Relaxed surfaces of Pd3Te4 (C2/m)

Miller indices refer to the conventional cell with roughly a = 13.2 Å, b = 4.2 Å, c = 7.0 Å, beta = 121.5°. A slab's termination, or an adsorbate's site, needn't be the most stable one. Unless it was free, the lattice is the bulk crystal's, which may come from another functional.

A (20-1) slab (6 Pd and 8 Te atoms), relaxed in RPBE:
14
Lattice="4.2535 0 0 2.1268 6.7586 0 0 0 23.7936" pbc="T T F"
Te 4.254 2.055 7.171
Pd 2.127 0.341 7.634
Te 2.127 5.437 7.562
Pd 2.127 2.898 9.018
Pd 2.127 5.577 10.37
Te 2.127 0.546 10.451
Te 4.254 3.696 10.642
Te 2.127 5.166 13.151
Te 2.127 1.558 13.342
Pd 4.254 3.285 13.424
Pd 4.254 5.964 14.775
Pd 2.127 1.763 16.159
Te 4.254 3.425 16.231
Te 4.254 0.049 16.623

A (20-1) slab with H added as an adsorbate (1 H, 12 Pd and 16 Te atoms), relaxed in RPBE with the first 16 atoms held:
29
Lattice="2.1268 6.7586 0 -8.5071 0 0 0 0 23.7936" pbc="T T F"
Te -4.254 2.055 5.921
Te 0 2.055 5.921
Te -6.38 5.437 6.312
Te -2.127 5.437 6.312
Pd -6.38 0.341 6.384
Pd -2.127 0.341 6.384
Pd -6.38 2.898 7.768
Pd -2.127 2.898 7.768
Pd -6.38 5.577 9.12
Pd -2.127 5.577 9.12
Te -6.38 0.546 9.201
Te -2.127 0.546 9.201
Te -4.254 3.696 9.392
Te 0 3.696 9.392
Te -6.38 5.166 11.901
Te -2.127 5.166 11.901
Te -6.382 1.555 12.116
Te -2.131 1.554 12.11
Pd -4.25 3.292 12.137
Pd -0.008 3.295 12.176
Pd -4.134 5.991 13.496
Pd -0.148 5.994 13.533
Te -4.266 3.451 14.893
Pd -6.406 1.804 15.01
Pd -2.137 1.824 15.038
Te -0.028 3.536 14.968
Te -4.26 0.091 15.421
Te -0.019 0.302 15.919
H -0.036 1.048 17.445

A (20-1) slab with H added as an adsorbate (1 H, 12 Pd and 16 Te atoms), relaxed in RPBE with the first 16 atoms held:
29
Lattice="2.1268 6.7586 0 -8.5071 0 0 0 0 23.7936" pbc="T T F"
Te -4.254 2.055 5.921
Te 0 2.055 5.921
Te -6.38 5.437 6.312
Te -2.127 5.437 6.312
Pd -6.38 0.341 6.384
Pd -2.127 0.341 6.384
Pd -6.38 2.898 7.768
Pd -2.127 2.898 7.768
Pd -6.38 5.577 9.12
Pd -2.127 5.577 9.12
Te -6.38 0.546 9.201
Te -2.127 0.546 9.201
Te -4.254 3.696 9.392
Te 0 3.696 9.392
Te -6.38 5.166 11.901
Te -2.127 5.166 11.901
Te -2.123 1.54 12.083
Te -6.375 1.574 12.13
Pd -4.239 3.297 12.174
Pd -0.012 3.29 12.168
Pd -0.007 5.946 13.532
Pd -4.246 5.956 13.551
Pd -2.138 1.731 14.949
Pd -6.391 1.716 15.032
Te -4.233 3.419 14.961
Te -0.045 3.433 14.963
Te -2.101 6.737 15.409
Te 2.091 6.752 15.396
H -6.403 1.842 16.59

A (20-1) slab with CO added as an adsorbate (1 C, 1 O, 12 Pd and 16 Te atoms), relaxed in RPBE with the first 16 atoms held:
30
Lattice="2.1268 6.7586 0 -8.5071 0 0 0 0 23.7936" pbc="T T F"
Te -4.254 2.055 5.921
Te 0 2.055 5.921
Te -6.38 5.437 6.312
Te -2.127 5.437 6.312
Pd -6.38 0.341 6.384
Pd -2.127 0.341 6.384
Pd -6.38 2.898 7.768
Pd -2.127 2.898 7.768
Pd -6.38 5.577 9.12
Pd -2.127 5.577 9.12
Te -6.38 0.546 9.201
Te -2.127 0.546 9.201
Te -4.254 3.696 9.392
Te 0 3.696 9.392
Te -6.38 5.166 11.901
Te -2.127 5.166 11.901
Te -2.139 1.558 12.063
Pd -4.246 3.305 12.193
Pd -0.037 3.297 12.16
Te -6.394 1.626 12.46
Pd -0.004 5.939 13.49
Pd -4.219 5.93 13.636
Pd -2.191 1.697 14.977
Te -4.241 3.401 14.984
Te -0.16 3.451 14.963
Pd -6.428 1.66 15.264
Te -1.969 6.517 15.381
Te 1.945 6.663 15.404
C -6.391 1.669 17.23
O -6.386 1.756 18.377

A (20-1) slab with CO added as an adsorbate (1 C, 1 O, 12 Pd and 16 Te atoms), relaxed in RPBE with the first 16 atoms held:
30
Lattice="2.1268 6.7586 0 -8.5071 0 0 0 0 23.7936" pbc="T T F"
Te -4.254 2.055 5.921
Te 0 2.055 5.921
Te -6.38 5.437 6.312
Te -2.127 5.437 6.312
Pd -6.38 0.341 6.384
Pd -2.127 0.341 6.384
Pd -6.38 2.898 7.768
Pd -2.127 2.898 7.768
Pd -6.38 5.577 9.12
Pd -2.127 5.577 9.12
Te -6.38 0.546 9.201
Te -2.127 0.546 9.201
Te -4.254 3.696 9.392
Te 0 3.696 9.392
Te -6.38 5.166 11.901
Te -2.127 5.166 11.901
Te -6.38 1.552 12.094
Te -2.127 1.552 12.094
Pd -4.255 3.286 12.168
Pd -0.002 3.286 12.168
Pd -4.256 5.959 13.532
Pd -0.002 5.959 13.532
Pd -6.392 1.764 14.911
Pd -2.138 1.764 14.911
Te -4.265 3.427 14.977
Te -0.012 3.427 14.977
Te -4.265 0.053 15.377
Te -0.011 0.052 15.377
C -5.968 6.678 20.139
O -5.446 5.753 20.553

A (20-1) slab (12 Pd and 16 Te atoms), relaxed in RPBE with the first 16 atoms held:
28
Lattice="2.1268 6.7586 0 -8.5071 0 0 0 0 23.7936" pbc="T T F"
Te -4.254 2.055 5.921
Te 0 2.055 5.921
Te -6.38 5.437 6.312
Te -2.127 5.437 6.312
Pd -6.38 0.341 6.384
Pd -2.127 0.341 6.384
Pd -6.38 2.898 7.768
Pd -2.127 2.898 7.768
Pd -6.38 5.577 9.12
Pd -2.127 5.577 9.12
Te -6.38 0.546 9.201
Te -2.127 0.546 9.201
Te -4.254 3.696 9.392
Te 0 3.696 9.392
Te -6.38 5.166 11.901
Te -2.127 5.166 11.901
Te -6.379 1.563 12.087
Te -2.126 1.565 12.086
Pd -4.257 3.294 12.166
Pd -0.001 3.293 12.167
Pd -4.259 5.968 13.526
Pd 0.001 5.972 13.523
Pd -6.419 1.774 14.905
Pd -2.167 1.773 14.907
Te -4.291 3.439 14.973
Te -0.038 3.436 14.978
Te -4.286 0.059 15.364
Te -0.04 0.071 15.369
